Relaxed structures from a DFT study of interstitial O in amorphous In-Ga-Zn oxide (In:Ga:Zn = 1:1:2)

They can include metastable forms and reference structures, such as a clean host or a free molecule. Learned potentials proposed many of the starting structures, and made any amorphous part.

A periodic cell (Ga18In18O91Zn36), relaxed in r2SCAN:
163
Lattice="12.8108 0 0 0 12.8108 0 0 0 12.8108" pbc="T T T"
Ga 1.467 0.213 0.043
O 10.61 0.24 0.05
Zn 0.23 4.371 0.182
O 6.766 5.21 0.275
O 11.92 5.961 0.374
Ga 3.232 3.216 0.544
Zn 7.32 7.101 0.535
O 3.789 9.074 0.48
O 8.683 10.346 0.589
O 2.429 1.611 0.724
O 2.05 4.636 0.704
Zn 1.87 8.544 0.726
In 4.315 11.291 0.703
Ga 9.099 12.139 0.683
O 5.035 0.474 0.929
Ga 6.767 0.854 1.019
O 12.035 2.734 0.993
O 4.44 6.06 1.401
Ga 11.456 9.889 1.374
Ga 10.45 3.549 1.531
O 7.122 2.637 1.576
O 0.525 12.53 1.553
Zn 4.947 8.397 1.946
In 11.539 0.716 1.983
In 5.908 4.5 2.042
Ga 2.714 5.788 2.004
O 10.776 8.286 2.017
O 4.301 3.196 2.109
O 6.939 7.967 2.147
O 0.433 9.56 2.065
Zn 7.546 9.921 2.114
O 8.007 12.756 2.099
Zn 3.636 0.998 2.228
Zn 11.47 6.463 2.186
O 1.804 7.351 2.208
O 5.673 10.422 2.196
O 10.715 11.411 2.205
O 9.928 2.088 2.49
O 10.215 5.036 2.55
O 3.298 11.801 2.485
In 1.378 11.222 2.957
In 8.097 1.743 3.374
O 7.062 5.296 3.528
Ga 0.652 8.198 3.52
O 2.504 4.848 3.576
Zn 4.841 11.186 3.639
Zn 10.099 8.68 3.737
O 12.671 6.379 3.84
O 4.791 8.093 3.859
O 8.536 9.906 3.856
Zn 9.775 11.505 3.869
O 12.001 0.683 4.017
O 3.073 1.548 4.047
Zn 3.68 3.38 3.984
Zn 9.013 4.839 3.966
In 6.782 7.386 4.239
O 6.292 0.838 4.327
O 1.974 9.288 4.367
Ga 0.956 5.008 4.483
O 0.161 3.357 4.644
O 9.064 0.329 4.735
In 1.061 1.324 4.694
O 11.973 8.612 4.71
O 8.998 7.438 4.798
O 1.377 12.054 4.806
O 8.323 3.269 4.949
Ga 3.425 8.311 5.022
Zn 4.514 0.817 5.232
Zn 10.742 1.112 5.291
Zn 6.698 4.271 5.31
O 9.607 6.19 5.325
O 4.35 11.619 5.363
O 4.838 3.746 5.473
Ga 7.431 0.194 5.647
O 2.896 6.699 5.601
O 10.274 10.644 5.605
Ga 8.458 9.931 5.836
O 6.853 8.847 5.898
Zn 4.422 5.645 5.997
O 6.306 6.102 5.978
In 11.632 6.613 5.974
Ga 11.708 9.711 6.21
In 2.373 10.911 6.166
O 0.629 5.424 6.313
O 7.348 11.352 6.336
Zn 5.528 10.391 6.446
O 3.748 9.327 6.605
O 0.983 1.682 6.709
In 12.47 3.398 6.718
O 10.61 2.122 6.872
Zn 8.701 2.676 6.881
O 7.319 1.34 7.043
O 0.392 10.388 6.985
O 4.165 1.269 7.087
Zn 2.061 6.279 7.322
Zn 6.876 7.439 7.259
O 11.213 8.215 7.261
Zn 4.258 3.203 7.407
O 11.151 5.135 7.495
O 3.613 4.992 7.739
O 8.896 9.71 7.703
Zn 2.335 1.081 7.913
O 8.068 4.001 8.13
Zn 9.382 5.364 8.212
O 2.315 11.837 8.202
O 5.497 11.226 8.263
In 5.83 0.731 8.393
O 8.47 7.063 8.461
Ga 9.849 8.373 8.508
Zn 3.879 8.671 8.469
Ga 0.503 11.357 8.544
Zn 11.31 1.435 8.619
O 2.273 7.592 8.664
O 5.532 7.632 8.683
O 12.552 3.023 8.753
In 7.559 10.824 8.797
O 5.422 2.803 8.993
O 12.023 12.542 8.976
Zn 4.501 5.957 9.123
Zn 3.929 11.527 9.444
O 2.542 2.067 9.535
Ga 6.862 3.795 9.511
In 12.131 4.881 9.563
O 7.42 12.721 9.578
O 0.336 10.435 10.149
O 4.725 0.319 10.248
O 10.12 5.132 10.164
O 6.181 5.4 10.16
O 0.103 6.615 10.238
In 7.147 7.35 10.202
O 10.529 8.431 10.194
O 3.699 9.672 10.214
Zn 0.9 2.328 10.29
O 7.6 9.374 10.279
O 10.38 1.683 10.366
Ga 1.866 7.093 10.401
Zn 4.165 2.22 10.52
O 9.678 11.438 10.644
Zn 8.908 0.462 10.686
Zn 9.559 3.365 10.677
O 3.394 6.181 10.764
O 7.693 2.908 10.881
Zn 12.327 8.635 10.877
Zn 1.995 10.232 11.135
In 11.662 11.845 11.065
Zn 6.257 12.347 11.2
O 12.648 3.611 11.273
O 0.267 0.654 11.515
Ga 4.823 9.147 11.647
In 9.289 9.552 11.559
O 1.383 8.413 11.685
O 5.8 7.612 11.878
Zn 11.58 1.958 12.001
O 4.388 3.497 11.973
O 8.657 7.345 11.98
O 5.631 10.74 11.999
In 4.891 5.598 12.055
In 10.227 6.019 12.066
O 7.726 0.272 12.335
O 11.473 9.95 12.349
O 2.513 11.599 12.357
Zn 7.689 3.544 12.683
O 9.625 4.007 12.709

A periodic cell (Ga18In18O91Zn36), relaxed in HSE06:
163
Lattice="12.8108 0 0 0 12.8108 0 0 0 12.8108" pbc="T T T"
Ga 1.467 0.204 0.054
O 10.614 0.26 0.067
Zn 0.197 4.393 0.186
O 6.747 5.19 0.269
O 11.867 5.981 0.363
Zn 7.296 7.082 0.519
O 3.782 9.076 0.457
Ga 3.216 3.22 0.553
O 8.665 10.352 0.564
O 2.44 1.6 0.719
O 2.021 4.624 0.73
Zn 1.874 8.531 0.713
In 4.306 11.292 0.681
Ga 9.124 12.131 0.688
O 5.058 0.447 0.962
Ga 6.785 0.833 1.049
O 12.018 2.739 1.004
O 4.431 6.03 1.388
Ga 11.454 9.891 1.403
Ga 10.434 3.537 1.545
O 7.122 2.62 1.597
O 0.518 12.51 1.553
Zn 4.928 8.402 1.945
In 11.547 0.717 1.986
In 5.899 4.5 2.034
Ga 2.711 5.774 2.014
O 4.299 3.204 2.105
O 6.913 7.942 2.133
O 10.763 8.344 2.134
O 0.422 9.55 2.108
Zn 7.513 9.888 2.067
O 8.044 12.756 2.121
Zn 3.63 0.985 2.224
Zn 11.404 6.497 2.18
O 1.891 7.381 2.219
O 5.643 10.41 2.152
O 10.683 11.424 2.192
O 9.938 2.087 2.535
O 10.172 5.038 2.522
O 3.275 11.784 2.457
In 1.371 11.216 2.964
In 8.101 1.757 3.393
O 7.044 5.302 3.513
Ga 0.695 8.161 3.529
O 2.49 4.843 3.587
Zn 4.796 11.137 3.607
O 12.702 6.351 3.71
O 8.407 9.928 3.834
Zn 9.587 11.526 3.77
O 4.817 8.15 3.876
Zn 10.134 8.796 3.863
O 12.039 0.699 3.999
O 3.079 1.537 4.048
Zn 3.666 3.374 3.978
Zn 9.005 4.871 3.967
In 6.79 7.405 4.231
O 6.329 0.879 4.363
Ga 0.902 4.986 4.427
O 2 9.302 4.363
In 1.076 1.32 4.707
O 0.137 3.34 4.653
O 9.081 0.33 4.758
O 9.004 7.449 4.794
O 12.111 8.468 4.844
O 1.392 12.055 4.803
O 8.329 3.285 4.952
Ga 3.442 8.333 5.03
Zn 4.524 0.8 5.23
Zn 10.756 1.165 5.235
Zn 6.69 4.279 5.278
O 9.63 6.24 5.294
O 4.35 11.605 5.335
O 10.284 10.384 5.402
O 4.84 3.744 5.459
O 2.933 6.72 5.597
Ga 7.45 0.213 5.674
Ga 8.425 9.914 5.819
O 6.847 8.842 5.925
Zn 4.432 5.638 5.989
O 6.315 6.111 5.952
In 11.636 6.621 6.025
Ga 11.735 9.651 6.242
In 2.365 10.913 6.163
O 0.614 5.437 6.263
O 7.357 11.359 6.32
Zn 5.524 10.409 6.442
O 3.736 9.35 6.615
O 1.033 1.723 6.703
In 12.491 3.407 6.723
O 10.637 2.138 6.849
Zn 8.721 2.699 6.886
O 0.37 10.434 6.986
O 4.206 1.259 7.093
O 7.368 1.331 7.085
Zn 2.073 6.261 7.285
Zn 6.862 7.419 7.264
O 11.211 8.212 7.327
Zn 4.288 3.201 7.39
O 11.163 5.143 7.515
O 3.626 4.988 7.727
O 8.941 9.781 7.687
Zn 2.367 1.084 7.913
O 8.095 4.012 8.155
Zn 9.392 5.394 8.242
O 2.316 11.838 8.194
O 5.517 11.24 8.255
In 5.861 0.746 8.412
O 8.467 7.092 8.47
Ga 9.825 8.418 8.532
Zn 3.864 8.665 8.465
Zn 11.308 1.446 8.612
Ga 0.507 11.375 8.553
O 2.282 7.555 8.656
O 5.524 7.629 8.687
O 12.558 3.037 8.75
In 7.552 10.822 8.776
O 5.436 2.811 8.987
O 12.038 12.562 8.99
Zn 4.481 5.958 9.132
Zn 3.95 11.537 9.434
O 2.54 2.055 9.546
Ga 6.863 3.812 9.511
In 12.123 4.87 9.585
O 7.439 12.697 9.586
O 4.752 0.329 10.241
O 10.123 5.119 10.18
O 6.178 5.411 10.158
O 0.109 6.596 10.227
In 7.132 7.362 10.2
O 10.523 8.457 10.208
O 7.64 9.369 10.244
O 3.694 9.681 10.202
O 0.333 10.448 10.152
Zn 0.894 2.318 10.289
O 10.376 1.688 10.361
Ga 1.86 7.08 10.391
Zn 4.167 2.228 10.512
Zn 8.926 0.441 10.699
Zn 9.531 3.352 10.669
O 9.715 11.441 10.683
O 3.385 6.177 10.776
O 7.669 2.917 10.884
Zn 12.321 8.632 10.889
Zn 1.993 10.223 11.132
In 11.685 11.843 11.077
Zn 6.275 12.349 11.208
O 12.648 3.606 11.278
O 0.265 0.647 11.532
Ga 4.806 9.147 11.638
In 9.296 9.558 11.559
O 1.381 8.403 11.674
O 5.786 7.614 11.859
Zn 11.579 1.959 12.007
O 4.356 3.507 11.976
O 8.644 7.331 11.976
O 5.611 10.741 11.973
In 4.883 5.591 12.05
In 10.175 5.98 12.079
O 2.512 11.602 12.345
O 7.734 0.271 12.359
O 11.483 9.947 12.381
Zn 7.676 3.522 12.694
O 9.611 3.975 12.716

A periodic cell (Ga18In18O91Zn36, charge -1, net moment 1 μB), relaxed in r2SCAN:
163
Lattice="12.8108 0 0 0 12.8108 0 0 0 12.8108" pbc="T T T"
Ga 1.459 0.226 0.066
O 10.666 0.155 0.102
Zn 0.223 4.299 0.192
O 6.798 5.174 0.24
Ga 9.022 12.017 0.265
O 11.944 5.901 0.401
Ga 3.261 3.219 0.515
O 3.834 9.076 0.5
O 2.596 1.551 0.563
Zn 7.299 7.063 0.554
O 8.823 10.183 0.627
O 2.042 4.594 0.715
Zn 1.89 8.555 0.733
In 4.349 11.28 0.777
O 12.017 2.703 0.977
O 5.226 0.39 1.053
Ga 6.957 0.838 1.41
O 4.464 5.954 1.361
Ga 11.433 9.81 1.398
O 7.147 2.654 1.539
Ga 10.382 3.455 1.468
O 0.614 12.753 1.702
In 11.475 0.582 2.041
In 5.969 4.375 2.022
Ga 2.738 5.781 1.984
O 10.801 8.174 1.979
Zn 4.96 8.467 2.019
O 0.505 9.556 1.955
O 8.162 12.362 1.987
O 4.286 3.132 2.104
Zn 7.574 9.94 2.104
Zn 3.72 1.021 2.198
Zn 11.51 6.358 2.244
O 1.808 7.333 2.203
O 6.973 7.962 2.174
O 5.686 10.374 2.308
O 9.864 1.983 2.407
O 10.124 4.989 2.41
O 10.999 11.303 2.416
O 3.312 11.834 2.517
In 1.386 11.212 2.91
Zn 9.374 11.693 3.413
O 7.03 5.285 3.536
Ga 0.618 8.247 3.48
O 2.599 4.919 3.596
Zn 5.005 11.531 3.639
Zn 10.085 8.47 3.747
O 12.7 6.456 3.932
O 4.71 7.89 3.852
O 8.714 9.873 3.898
O 2.924 1.528 4.01
Zn 3.604 3.33 3.959
Zn 9.022 5.132 3.966
O 5.851 0.505 4.092
O 11.68 0.91 4.25
In 6.72 7.324 4.224
In 10.03 2.311 4.43
O 1.972 9.279 4.37
O 11.953 8.905 4.482
O 0.501 3.418 4.591
Ga 1.13 5.213 4.633
O 9 0.385 4.69
In 0.926 1.262 4.656
O 9.585 6.826 4.742
O 1.113 11.985 4.779
Ga 3.378 8.248 5.017
O 11.147 4.061 5.067
O 8.493 3.563 5.215
Ga 7.245 0.304 5.271
Zn 4.253 0.759 5.262
Zn 6.688 4.225 5.284
O 4.816 3.717 5.435
O 4.101 11.578 5.379
O 2.724 6.646 5.598
O 7.026 8.742 5.781
Ga 8.437 10.092 5.796
Zn 4.333 5.613 5.935
In 11.328 6.361 5.86
O 10.337 10.916 5.875
Zn 10.667 12.781 5.85
O 6.221 6.076 5.988
O 7.144 11.403 5.958
Ga 11.703 9.7 6.105
In 2.251 10.834 6.109
O 0.528 5.39 6.428
Zn 5.43 10.474 6.364
O 3.777 9.248 6.582
O 0.814 1.574 6.698
In 12.399 3.35 6.651
O 7.065 1.383 6.755
O 10.442 1.703 6.841
Zn 8.613 2.525 7.01
O 11.03 8.19 7.014
O 0.366 10.285 7.031
O 4.039 1.276 7.097
Zn 6.819 7.459 7.222
Zn 4.228 3.206 7.364
Zn 1.96 6.268 7.389
O 11.008 5.215 7.616
O 3.579 4.996 7.714
O 8.723 9.819 7.691
Zn 2.217 1.053 7.89
O 5.466 11.227 8.218
O 2.245 11.815 8.201
In 5.781 0.707 8.294
O 8.119 3.875 8.274
Zn 9.268 5.376 8.345
O 8.422 7.11 8.437
Ga 9.786 8.448 8.36
Zn 3.877 8.674 8.471
Zn 11.263 1.374 8.633
Ga 0.451 11.298 8.572
O 12.408 3.022 8.701
O 2.284 7.589 8.688
O 5.53 7.631 8.691
O 5.38 2.772 8.949
In 7.418 10.795 8.959
O 11.879 12.414 8.986
Zn 4.48 5.949 9.102
Zn 3.876 11.533 9.417
O 2.451 2.072 9.492
Ga 6.804 3.731 9.547
In 12.054 4.92 9.541
O 7.373 12.77 9.515
O 10.546 8.627 10.005
O 6.17 5.368 10.139
O 4.671 0.329 10.207
O 10.07 5.17 10.249
O 0.095 6.639 10.22
In 7.137 7.308 10.201
O 3.717 9.691 10.222
O 0.338 10.433 10.202
Zn 0.825 2.365 10.256
O 10.356 1.657 10.389
Ga 1.873 7.077 10.423
O 7.585 9.33 10.358
Zn 4.078 2.228 10.467
Zn 9.546 3.367 10.629
Zn 8.734 0.645 10.673
O 7.68 2.787 10.845
O 3.394 6.14 10.755
Zn 12.329 8.603 10.835
O 9.499 11.531 11.049
In 11.606 11.807 11.119
O 12.597 3.622 11.239
Zn 2.004 10.227 11.18
Zn 6.118 12.577 11.366
O 0.259 0.615 11.513
In 9.334 9.407 11.573
O 1.416 8.394 11.688
Ga 4.859 9.181 11.664
O 4.393 3.491 11.917
O 5.804 7.614 11.873
Zn 11.559 1.896 12.025
O 8.672 7.289 11.98
O 5.631 10.803 11.997
In 4.904 5.586 12.06
In 10.177 5.901 12.226
O 11.476 9.868 12.341
O 7.66 0.388 12.395
O 2.467 11.544 12.475
Zn 7.617 3.392 12.651
O 9.579 3.881 12.652

A periodic cell (Ga18In18O90Zn36), relaxed in r2SCAN:
162
Lattice="12.8108 0 0 0 12.8108 0 0 0 12.8108" pbc="T T T"
O 10.665 0.111 0.069
Ga 1.481 0.197 0.086
Ga 9 12.002 0.244
Zn 0.246 4.206 0.335
O 6.801 5.184 0.253
O 11.909 5.802 0.383
Ga 3.267 3.219 0.524
Zn 7.315 7.07 0.547
O 3.866 9.078 0.515
O 2.555 1.57 0.592
O 8.823 10.173 0.622
O 2.057 4.601 0.747
Zn 1.94 8.537 0.759
In 4.374 11.294 0.783
O 5.219 0.42 1.046
O 12.016 2.618 1.003
Ga 6.957 0.851 1.401
Ga 10.386 3.414 1.448
O 4.457 5.926 1.426
Ga 11.481 9.807 1.397
O 7.166 2.666 1.538
O 0.607 12.672 1.681
In 11.482 0.526 2.002
In 5.966 4.361 2.022
O 10.832 8.167 1.97
Zn 4.997 8.481 2.04
O 0.519 9.537 2.016
O 8.14 12.345 1.97
O 4.276 3.127 2.13
Ga 2.731 5.744 2.062
Zn 7.567 9.97 2.096
Zn 3.7 1.039 2.216
Zn 11.463 6.33 2.195
O 1.847 7.327 2.245
O 7.02 7.975 2.169
O 9.817 1.896 2.305
O 5.691 10.4 2.308
O 10.994 11.264 2.434
O 3.32 11.861 2.523
O 10.361 4.761 2.678
In 1.415 11.213 2.961
Zn 9.355 11.71 3.394
O 7.068 5.274 3.51
Ga 0.654 8.214 3.506
O 2.409 4.797 3.62
Zn 5.016 11.549 3.647
Zn 10.036 8.549 3.666
Zn 9.012 5.183 3.95
O 12.645 6.41 3.857
O 4.812 7.963 3.886
O 8.691 9.919 3.91
O 2.842 1.575 4.031
Zn 3.62 3.348 3.995
O 5.837 0.536 4.1
O 11.618 0.862 4.211
In 6.825 7.343 4.236
In 9.977 2.233 4.31
O 1.986 9.286 4.398
Ga 0.875 5.004 4.547
O 12.753 3.386 4.617
O 9.498 6.92 4.639
O 11.953 8.729 4.628
O 8.976 0.368 4.698
In 0.838 1.327 4.692
O 1.091 12.029 4.81
Ga 3.456 8.303 5.035
Zn 4.205 0.785 5.238
O 8.633 3.559 5.176
Zn 6.76 4.191 5.228
Ga 7.22 0.325 5.287
O 4.884 3.73 5.402
O 4.091 11.615 5.373
O 2.915 6.687 5.609
In 11.349 6.644 5.72
O 7.095 8.732 5.816
Ga 8.435 10.111 5.827
Zn 10.664 12.788 5.849
O 10.346 10.922 5.879
Zn 4.466 5.642 5.957
O 6.374 6.029 5.992
O 7.136 11.424 5.977
In 2.256 10.869 6.125
Ga 11.705 9.727 6.167
O 0.549 5.414 6.364
Zn 5.42 10.546 6.406
O 3.803 9.322 6.608
O 7.106 1.45 6.747
O 0.825 1.697 6.718
In 12.302 3.438 6.708
O 10.519 1.763 6.791
O 10.77 4.994 6.872
Zn 8.676 2.563 7.001
O 4.073 1.298 7.084
O 11.038 8.226 7.108
O 0.381 10.31 7.052
Zn 6.891 7.439 7.233
Zn 4.264 3.219 7.339
Zn 2.03 6.257 7.298
O 3.639 4.993 7.7
O 8.742 9.855 7.732
Zn 2.242 1.105 7.858
Zn 9.453 5.383 8.175
O 2.259 11.864 8.211
In 5.812 0.733 8.288
O 5.498 11.273 8.255
O 8.346 3.806 8.441
Ga 9.769 8.475 8.429
O 8.5 7.054 8.453
Zn 3.917 8.67 8.461
Zn 11.287 1.39 8.631
Ga 0.481 11.326 8.59
O 2.334 7.563 8.655
O 5.569 7.614 8.672
O 12.372 3.084 8.75
O 5.433 2.797 8.927
In 7.453 10.835 9.02
O 11.9 12.439 8.992
Zn 4.502 5.941 9.106
O 2.481 2.146 9.449
Zn 3.896 11.555 9.431
O 7.402 0.011 9.509
Ga 6.848 3.739 9.554
In 12.338 4.806 9.846
O 10.279 5.153 10.106
O 6.197 5.36 10.142
O 10.576 8.604 10.058
O 4.678 0.371 10.206
O 0.166 6.656 10.235
In 7.148 7.289 10.19
O 3.741 9.69 10.219
O 0.356 10.444 10.209
Zn 0.898 2.126 10.345
O 7.619 9.301 10.342
O 10.371 1.682 10.385
Zn 4.104 2.276 10.444
Zn 9.508 3.396 10.376
Ga 1.944 7.131 10.407
Zn 8.733 0.694 10.697
O 3.432 6.159 10.764
O 7.703 2.795 10.873
Zn 12.363 8.627 10.867
O 9.477 11.512 11.02
In 11.589 11.783 11.111
Zn 2.033 10.239 11.181
O 12.786 3.469 11.367
Zn 6.099 12.617 11.379
O 0.272 0.568 11.523
In 9.339 9.389 11.588
O 1.448 8.411 11.705
Ga 4.883 9.19 11.67
O 4.395 3.505 11.929
O 5.826 7.618 11.879
Zn 11.53 1.872 12.025
O 8.685 7.255 11.951
O 5.654 10.817 11.99
In 4.909 5.599 12.091
In 10.206 5.893 12.095
O 7.66 0.395 12.393
O 11.502 9.872 12.35
O 2.519 11.556 12.458
O 9.616 3.926 12.647
Zn 7.672 3.424 12.661

A periodic cell (Ga18In18O91Zn36, charge -1, net moment 1 μB), relaxed in HSE06:
163
Lattice="12.8108 0 0 0 12.8108 0 0 0 12.8108" pbc="T T T"
O 10.674 0.147 0.099
Ga 1.465 0.23 0.068
Zn 0.2 4.311 0.185
O 6.776 5.181 0.238
Ga 9.031 12.015 0.274
O 11.9 5.901 0.383
Ga 3.246 3.234 0.528
Zn 7.278 7.072 0.536
O 3.838 9.097 0.506
O 2.596 1.56 0.557
O 8.802 10.188 0.608
Zn 1.9 8.552 0.738
O 2.013 4.587 0.75
In 4.353 11.301 0.769
O 12.003 2.704 0.965
O 5.233 0.391 1.079
Ga 6.968 0.84 1.394
O 4.446 5.913 1.36
Ga 11.453 9.812 1.403
O 7.133 2.655 1.525
Ga 10.374 3.446 1.464
O 0.612 12.755 1.695
In 11.477 0.577 2.031
In 5.962 4.367 2.007
Ga 2.729 5.775 2.001
O 10.812 8.194 1.993
Zn 4.971 8.536 2.043
O 0.518 9.56 1.98
O 8.176 12.379 1.981
O 4.276 3.143 2.111
Zn 7.584 9.929 2.116
Zn 3.705 1.033 2.196
Zn 11.471 6.362 2.231
O 1.831 7.342 2.212
O 6.959 7.96 2.166
O 5.697 10.414 2.297
O 9.879 1.972 2.408
O 10.124 4.962 2.42
O 11.003 11.309 2.397
O 3.302 11.837 2.497
In 1.388 11.226 2.902
Zn 9.378 11.69 3.401
O 7.031 5.272 3.514
Ga 0.64 8.24 3.494
O 2.569 4.93 3.623
Zn 4.998 11.573 3.624
Zn 10.104 8.464 3.765
O 12.694 6.447 3.889
O 4.742 7.966 3.876
O 8.738 9.878 3.874
O 2.893 1.537 4.01
Zn 3.582 3.337 3.96
Zn 9.033 5.119 3.979
O 5.845 0.516 4.133
O 11.662 0.879 4.245
In 6.709 7.291 4.202
In 10.018 2.269 4.426
O 1.98 9.281 4.39
O 0.412 3.372 4.548
O 11.979 8.859 4.533
Ga 1.027 5.128 4.552
O 8.983 0.36 4.702
In 0.901 1.254 4.657
O 9.675 6.786 4.735
O 1.091 11.983 4.762
Ga 3.409 8.29 5.045
O 11.133 4.005 5.092
O 8.493 3.527 5.199
Ga 7.237 0.266 5.292
Zn 4.231 0.792 5.268
Zn 6.686 4.207 5.254
O 4.814 3.692 5.428
O 4.034 11.617 5.352
O 2.816 6.696 5.634
O 7.218 8.596 5.742
Ga 8.433 10.055 5.78
Zn 4.349 5.591 5.944
In 11.366 6.401 5.89
O 10.324 10.889 5.88
O 7.094 11.329 5.89
Zn 10.648 12.758 5.854
O 6.232 6.043 5.969
Ga 11.699 9.695 6.127
In 2.214 10.845 6.098
O 0.539 5.383 6.364
Zn 5.339 10.615 6.409
O 3.779 9.317 6.603
O 0.844 1.606 6.684
In 12.416 3.349 6.659
O 7.098 1.314 6.795
O 10.433 1.673 6.85
Zn 8.609 2.518 7.007
O 0.354 10.309 7.039
O 4.062 1.272 7.118
O 11.027 8.203 7.052
Zn 6.848 7.412 7.209
Zn 1.987 6.253 7.347
Zn 4.24 3.202 7.369
O 11.046 5.235 7.619
O 3.584 4.981 7.722
O 8.709 9.84 7.702
Zn 2.233 1.059 7.892
O 2.237 11.824 8.206
In 5.794 0.731 8.334
O 8.137 3.883 8.271
Zn 9.298 5.38 8.349
O 5.481 11.275 8.25
Ga 9.765 8.469 8.378
O 8.434 7.108 8.465
Zn 3.873 8.669 8.47
Zn 11.255 1.371 8.634
Ga 0.454 11.304 8.588
O 12.404 3.027 8.695
O 2.299 7.559 8.683
O 5.537 7.628 8.664
O 5.399 2.787 8.952
In 7.418 10.796 8.972
O 11.894 12.421 9.009
Zn 4.468 5.956 9.109
Zn 3.873 11.558 9.434
O 2.454 2.088 9.49
Ga 6.816 3.758 9.537
O 7.378 12.756 9.54
In 12.062 4.913 9.553
O 10.535 8.639 10.018
O 6.171 5.384 10.137
O 4.681 0.353 10.219
O 10.088 5.153 10.248
O 0.104 6.63 10.21
In 7.116 7.325 10.191
O 3.717 9.703 10.22
O 0.337 10.432 10.208
Zn 0.822 2.349 10.25
O 10.356 1.661 10.392
Ga 1.873 7.074 10.416
O 7.589 9.332 10.357
Zn 4.077 2.251 10.467
Zn 9.532 3.359 10.635
Zn 8.763 0.613 10.68
O 7.668 2.811 10.84
O 3.391 6.144 10.767
Zn 12.326 8.601 10.836
O 9.522 11.522 11.052
In 11.615 11.797 11.129
O 12.611 3.622 11.229
Zn 2.002 10.22 11.189
Zn 6.136 12.574 11.359
O 0.263 0.607 11.518
In 9.331 9.409 11.577
O 1.423 8.386 11.689
Ga 4.845 9.193 11.669
O 4.366 3.513 11.928
O 5.787 7.624 11.857
Zn 11.568 1.889 12.021
O 8.667 7.287 11.976
O 5.612 10.814 11.989
In 4.894 5.592 12.062
In 10.148 5.89 12.209
O 7.674 0.387 12.395
O 11.483 9.872 12.351
O 2.473 11.555 12.466
Zn 7.606 3.407 12.645
O 9.566 3.886 12.656
